Relaxed crystal structures

Lu2MgO4 (Cmcm), relaxed in r2SCAN:
{"group": "Cmcm", "cell": {"a": 3.135, "b": 10.469, "c": 10.568}, "sites": [["Mg", "4c", 0, 0.1102, 0.25], ["Lu", "8f", 0, 0.3685, 0.0775], ["O", "4a", 0, 0, 0], ["O", "4c", 0, 0.4813, 0.25], ["O", "8f", 0, 0.2715, 0.6181]]}
